Relaxed structures: Fm-3m LaMg3(110) on Im-3m W(110)

2 cells of LaMg3(110) on 11 of W(110), with [1-10] along [1-13]; the film is strained by −0.8% and −0.8% in the plane and +0.6% along its normal. The learned potential PET-MAD placed the film on the substrate, for up to three pairs of terminations. DFT then relaxed up to 6 Å on each side of the interface, with the rest of the substrate held and the rest of the film rigid, and the same atoms of each slab alone.

The interface (10 La, 30 Mg and 66 W atoms), relaxed in r2SCAN+rVV10:
106
Lattice="0.9119 5.1584 0 -14.5901 2.5792 0 0 0 38.4" pbc="T T F"
W -7.294 1.292 7.052
W -4.559 1.292 7.052
W -1.823 1.292 7.052
W -13.677 3.871 7.052
W -10.942 3.871 7.052
W -8.206 3.871 7.052
W -5.47 3.871 7.052
W -2.735 3.871 7.052
W 0.001 3.872 7.052
W -11.854 6.451 7.052
W -9.118 6.451 7.052
W 0.001 0.001 9.203
W -11.853 2.58 9.203
W -9.118 2.58 9.203
W -6.382 2.58 9.203
W -3.646 2.58 9.203
W -0.911 2.58 9.203
W -12.765 5.16 9.203
W -10.029 5.16 9.203
W -7.294 5.16 9.203
W -4.558 5.16 9.203
W -1.822 5.16 9.203
W -7.295 1.29 11.431
W -4.559 1.29 11.431
W -1.824 1.29 11.431
W -13.678 3.869 11.431
W -10.943 3.869 11.431
W -8.207 3.869 11.431
W -5.471 3.869 11.431
W -2.736 3.869 11.431
W 0 3.869 11.431
W -11.854 6.448 11.431
W -9.119 6.448 11.431
W -9.12 2.584 13.648
W -7.294 5.154 13.648
W -0.001 0.003 13.677
W -11.859 2.592 13.663
W -6.38 2.569 13.656
W -3.642 2.568 13.668
W -0.912 2.579 13.681
W -4.555 5.146 13.663
W -12.772 5.17 13.668
W -10.034 5.169 13.656
W -1.823 5.155 13.677
W -4.566 1.255 15.905
W -1.819 1.281 15.928
W -5.473 3.833 15.887
W -2.735 3.84 15.925
W -13.679 3.898 15.925
W -10.941 3.905 15.887
W -8.207 3.869 15.877
W -0.005 3.878 15.928
W -6.381 6.431 15.875
W -11.848 6.483 15.904
W -9.12 6.465 15.875
W -6.438 2.458 18.074
W -3.725 2.457 18.105
W -14.52 2.665 18.125
W -11.783 2.701 18.11
W -9.098 2.657 18.061
W -4.631 5.038 18.11
W -7.316 5.08 18.06
W -1.893 5.074 18.126
W -12.688 5.283 18.104
W -9.976 5.28 18.074
W -0.911 2.58 18.187
Mg -5.916 3.741 20.498
Mg -10.488 3.994 20.498
Mg -2.752 3.162 20.602
Mg -13.653 4.574 20.603
Mg -4.826 0.942 20.692
La -7.746 6.446 20.706
Mg -11.578 6.793 20.693
La -0.451 5.157 20.8
Mg -0.905 2.579 23.421
La -4.521 3.273 23.442
Mg -8.2 3.869 23.376
La -11.878 4.466 23.442
Mg -2.265 5.503 23.437
Mg -5.909 6.154 23.397
Mg -9.58 6.743 23.398
Mg -13.224 7.394 23.436
Mg -2.741 2.904 26.075
Mg -6.363 3.546 26.075
Mg -10.036 4.193 26.075
Mg -13.658 4.835 26.075
La -0.45 5.159 26.075
Mg -4.096 5.804 26.073
La -7.745 6.448 26.075
Mg -11.391 7.094 26.073
Mg -0.907 2.577 28.735
La -4.557 3.226 28.747
Mg -8.202 3.867 28.735
La -11.852 4.515 28.747
Mg -2.239 5.475 28.659
Mg -5.956 6.132 28.662
Mg -9.534 6.765 28.659
Mg -13.251 7.422 28.662
Mg -4.102 5.804 31.101
Mg -11.397 7.094 31.101
La -0.454 5.158 31.293
La -7.749 6.448 31.293
Mg -2.833 2.92 31.449
Mg -6.28 3.53 31.444
Mg -10.128 4.21 31.449
Mg -13.575 4.819 31.444

The strained slab of Fm-3m LaMg3(110) alone (10 La and 30 Mg atoms), relaxed in r2SCAN+rVV10:
40
Lattice="0.9119 5.1584 0 -14.5901 2.5792 0 0 0 24" pbc="T T F"
Mg -2.841 2.922 6.512
Mg -6.279 3.53 6.512
Mg -10.135 4.211 6.513
Mg -13.574 4.819 6.514
La -0.457 5.16 6.694
La -7.751 6.449 6.694
Mg -4.104 5.805 6.909
Mg -11.399 7.094 6.91
Mg -0.912 2.58 9.319
La -4.559 3.225 9.3
Mg -8.207 3.87 9.319
La -11.854 4.515 9.3
Mg -2.252 5.477 9.382
Mg -5.955 6.131 9.383
Mg -9.547 6.766 9.382
Mg -13.251 7.421 9.383
Mg -2.747 2.904 12.016
Mg -6.37 3.546 12.016
Mg -10.042 4.193 12.016
Mg -13.665 4.835 12.016
La -0.457 5.159 12.015
Mg -4.103 5.804 12.014
La -7.752 6.448 12.015
Mg -11.398 7.094 12.014
Mg -2.246 5.475 14.6
Mg -5.962 6.132 14.603
Mg -9.541 6.765 14.6
Mg -13.258 7.422 14.603
Mg -0.914 2.577 14.676
La -4.563 3.226 14.688
Mg -8.209 3.867 14.676
La -11.858 4.516 14.688
Mg -4.109 5.804 17.042
Mg -11.404 7.094 17.042
La -0.461 5.159 17.234
La -7.756 6.448 17.234
Mg -2.84 2.92 17.39
Mg -6.287 3.53 17.384
Mg -10.135 4.21 17.39
Mg -13.582 4.82 17.384
